Relaxed structures: Im-3m W(110) on Pm-3m FeCo(110)

3 cells of W(110) on 2 of FeCo(110), with [1-1-1] along [001]; the film is strained by +3.4% and +3.4% in the plane and −2.4% along its normal. The learned potential PET-MAD placed the film on the substrate, for up to three pairs of terminations. DFT then relaxed up to 6 Å on each side of the interface, with the rest of the substrate held and the rest of the film rigid, and the same atoms of each slab alone.

The interface (Co12Fe12W18), relaxed in r2SCAN+rVV10:
42
Lattice="2.8279 0 0 0 7.9986 0 0 0 36" pbc="T T F"
Co 1.414 0 6.555
Fe 0 2 6.555
Co 1.414 3.999 6.555
Fe 0 5.999 6.555
Fe 0 0 8.554
Co 1.414 2 8.554
Fe 0 3.999 8.554
Co 1.414 5.999 8.554
Co 1.414 0 10.554
Fe 0 2 10.554
Co 1.414 3.999 10.554
Fe 0 5.999 10.554
Fe 0 0 12.549
Co 1.419 2.001 12.55
Fe 0 4 12.555
Co 1.409 5.998 12.55
Co 1.414 0 14.53
Co 1.413 3.999 14.547
Fe 0.024 2.001 14.556
Fe 2.804 5.998 14.557
Fe 0.002 0.001 16.541
Co 1.487 2.006 16.542
Co 1.34 5.994 16.541
Fe 2.827 4 16.565
W 0.389 1.386 18.745
W 1.407 4.008 18.738
W 2.423 6.631 18.745
W 1.406 0.01 20.899
W 2.343 2.678 20.911
W 0.47 5.34 20.912
W 0.463 1.342 23.074
W 1.406 4.009 23.083
W 2.35 6.677 23.074
W 1.407 0.01 25.247
W 2.349 2.676 25.247
W 0.464 5.342 25.247
W 0.466 1.342 27.43
W 1.408 4.008 27.43
W 2.351 6.674 27.43
W 1.407 0.005 29.515
W 2.349 2.671 29.515
W 0.464 5.338 29.515

The strained slab of Im-3m W(110) alone (W18), relaxed in r2SCAN+rVV10:
18
Lattice="2.8279 0 0 0 7.9986 0 0 0 24" pbc="T T F"
W 0.462 1.347 6.646
W 1.404 4.013 6.646
W 2.347 6.679 6.646
W 1.403 0.014 8.728
W 2.346 2.68 8.728
W 0.46 5.346 8.728
W 0.46 1.347 10.922
W 1.403 4.013 10.922
W 2.345 6.679 10.922
W 1.403 0.014 13.091
W 2.346 2.68 13.091
W 0.46 5.346 13.091
W 0.462 1.346 15.274
W 1.405 4.012 15.274
W 2.347 6.678 15.274
W 1.403 0.01 17.36
W 2.346 2.676 17.36
W 0.461 5.342 17.36
